Relaxed structures from a DFT study of these cases:
- a full inhibitor layer of acetylacetone (enol) (bound by Hacac + OH* → C5H7O2* + H2O) on methylated amorphous SiO2 (a model of SiOCH), with 2.8 Si-CH3 and 1.4 OH per nm²
- an inhibitor layer of acetylacetone (enol) (bound by Hacac + OH* → C5H7O2* + H2O) on methylated amorphous SiO2 (a model of SiOCH), with 2.8 Si-CH3 and 1.4 OH per nm²

They can include metastable forms and reference structures, such as a clean host or a free molecule. Learned potentials proposed many of the starting structures, and made any amorphous part.

A slab (C4H20O56Si29), relaxed in r2SCAN+rVV10 with the first 34 atoms held:
109
Lattice="12.0481 0 0 -0.1842 12.0409 0 0 0 30" pbc="T T F"
H 6.495 8.504 6
H 1.397 2.37 6.221
H 5.891 4.253 6.189
H 11.44 11.547 6.235
O 0.269 11.591 6.618
O 0.771 2.226 6.933
O 8.161 3.645 7.092
H 10.633 4.226 7.212
Si 6.606 3.958 7.436
Si 6.571 8.685 7.449
Si 0.771 0.764 7.654
O 7.192 10.182 7.744
H 2.94 4.14 7.884
Si 9.444 3.98 8.027
O 5.941 2.668 8.148
O 7.549 7.546 8.092
O 5.076 8.57 8.086
O 2.237 0.405 8.21
O 6.488 5.182 8.481
O 9.145 0.083 8.704
O 11.695 0.874 8.784
O 9.067 5.368 8.81
O 3.884 10.753 8.875
O 9.703 2.679 8.951
Si 7.654 6.183 8.968
Si 7.948 10.878 9.001
Si 3.326 0.06 9.346
Si 10.2 1.178 9.301
Si 4.285 9.267 9.312
O 8.806 9.659 9.647
O 2.968 8.441 9.835
O 6.863 11.426 10.101
O 5.329 9.28 10.562
O 2.308 11.819 10.685
Si 3.014 4.297 9.332
O 3.009 5.892 9.472
O 4.473 1.164 9.663
Si 5.368 2.515 9.67
O 4.384 3.745 9.99
O 1.801 3.596 10.152
O 7.304 6.466 10.516
Si 2.849 7.024 10.582
O 6.538 2.628 10.81
O 10.325 1.084 10.903
Si 9.203 9.48 11.211
O 1.409 6.796 11.296
O 11.728 3.256 11.55
O 10.684 10.024 11.468
O 4.136 7.034 11.584
Si 1.299 3.316 11.67
O 9.018 7.968 11.72
Si 7.093 11.466 11.715
Si 10.47 2.325 11.934
O 9.044 3.15 11.878
Si 4.967 8.404 11.919
Si 7.579 2.412 12.039
Si 7.672 7.092 11.952
Si 2.008 0.296 12.131
O 7.932 0.846 12.063
O 8.183 10.355 12.097
O 1.967 1.929 12.218
O 0.318 11.831 12.33
O 6.408 7.969 12.518
O 1.688 4.575 12.645
O 5.865 11.262 12.744
Si 1.161 6.122 12.759
Si 11.443 10.595 12.77
O 3.971 9.251 12.866
O 7.996 5.963 13.034
O 0.289 9.347 13.265
O 2.735 11.623 13.265
O 10.767 1.796 13.418
O 11.701 6.13 13.361
O 7.073 2.758 13.541
H 9.214 3.894 13.734
O 1.937 7.169 13.749
O 10.421 11.22 13.884
Si 3.353 10.283 13.957
Si 1.138 8.478 14.343
Si 5.966 11.245 14.411
Si 10.318 0.678 14.499
O 9.175 4.282 14.619
Si 8.501 5.772 14.574
H 7.055 9.11 14.708
H 8.275 10.375 14.724
O 8.779 1.009 14.83
O 6.229 0.726 14.929
Si 7.382 1.863 14.91
Si 11.298 6.488 14.939
O 2.255 9.512 14.881
O 4.53 10.714 14.949
O 9.707 6.814 14.95
C 7.27 10.123 15.051
H 6.234 5.456 15.437
O 0.054 7.868 15.376
C 7.102 6.046 15.73
H 6.816 7.1 15.705
H 11.426 4.182 15.787
O 11.159 0.845 15.872
H 11.923 0.285 16.011
H 0.876 5.085 16.082
C 11.833 5.149 16.077
H 7.24 10.13 16.143
C 7.25 2.766 16.499
H 6.338 3.36 16.548
H 8.107 3.404 16.695
H 7.363 5.799 16.76
H 11.516 5.367 17.099
H 7.191 2.008 17.284
